Relaxed crystal structures

CsGaPH (P3m1), relaxed in HSE06:
{"group": "P3m1", "cell": {"a": 4.006, "c": 6.663}, "sites": [["Cs", "1a", 0, 0, 0], ["Ga", "1b", "1/3", "2/3", 0.4846], ["P", "1c", "2/3", "1/3", 0.5947], ["H", "1b", "1/3", "2/3", 0.2397]]}

KGaPH (P3m1), relaxed in HSE06:
{"group": "P3m1", "cell": {"a": 3.926, "c": 6.048}, "sites": [["K", "1a", 0, 0, 0], ["Ga", "1b", "1/3", "2/3", 0.478], ["P", "1c", "2/3", "1/3", 0.6051], ["H", "1b", "1/3", "2/3", 0.206]]}

HgGa4P4Se (R3m), relaxed in HSE06:
{"group": "R3m", "cell": {"a": 3.917, "c": 49.295}, "sites": [["Hg", "3a", 0, 0, 0], ["Ga", "3a", 0, 0, 0.1923], ["Ga", "3a", 0, 0, 0.3982], ["Ga", "3a", 0, 0, 0.5891], ["Ga", "3a", 0, 0, 0.7953], ["P", "3a", 0, 0, 0.0495], ["P", "3a", 0, 0, 0.2405], ["P", "3a", 0, 0, 0.4464], ["P", "3a", 0, 0, 0.8434], ["Se", "3a", 0, 0, 0.6381]]}

HgGa4P4Se (Cm), relaxed in HSE06:
{"group": "Cm", "cell": {"a": 13.147, "b": 3.908, "c": 9.739, "beta": 119.19}, "sites": [["Hg", "2a", 0.992, 0, 0.988], ["Ga", "2a", 0.2096, 0, 0.8216], ["Ga", "2a", 0.4134, 0, 0.6108], ["Ga", "2a", 0.6223, 0, 0.4434], ["Ga", "2a", 0.8257, 0, 0.2268], ["P", "2a", 0.0108, 0, 0.7484], ["P", "2a", 0.2217, 0, 0.5833], ["P", "2a", 0.4207, 0, 0.3705], ["P", "2a", 0.7979, 0, 0.9701], ["Se", "2a", 0.6294, 0, 0.1971]]}

CdGa4P4S (R3m), relaxed in HSE06:
{"group": "R3m", "cell": {"a": 3.896, "c": 48.542}, "sites": [["Cd", "3a", 0, 0, 0], ["Ga", "3a", 0, 0, 0.1971], ["Ga", "3a", 0, 0, 0.4008], ["Ga", "3a", 0, 0, 0.595], ["Ga", "3a", 0, 0, 0.7989], ["P", "3a", 0, 0, 0.0516], ["P", "3a", 0, 0, 0.2463], ["P", "3a", 0, 0, 0.4499], ["P", "3a", 0, 0, 0.848], ["S", "3a", 0, 0, 0.6425]]}

CuGa3P2Se2 (P-4m2), relaxed in HSE06:
{"group": "P-4m2", "cell": {"a": 3.893, "c": 11.214}, "sites": [["Cu", "1a", 0, 0, 0], ["Ga", "1d", 0, 0, 0.5], ["Ga", "2f", 0.5, 0.5, 0.2588], ["P", "2g", 0, 0.5, 0.379], ["Se", "2g", 0, 0.5, 0.8717]]}

CdGa4P4S (Cm), relaxed in HSE06:
{"group": "Cm", "cell": {"a": 13.002, "b": 3.891, "c": 9.628, "beta": 119.1}, "sites": [["Cd", "2a", 0.999, 0, 0.999], ["Ga", "2a", 0.1992, 0, 0.8039], ["Ga", "2a", 0.4051, 0, 0.5983], ["Ga", "2a", 0.6102, 0, 0.4207], ["Ga", "2a", 0.8108, 0, 0.2068], ["P", "2a", 0.0009, 0, 0.7391], ["P", "2a", 0.2096, 0, 0.5617], ["P", "2a", 0.4075, 0, 0.3518], ["P", "2a", 0.7909, 0, 0.9527], ["S", "2a", 0.6214, 0, 0.1842]]}
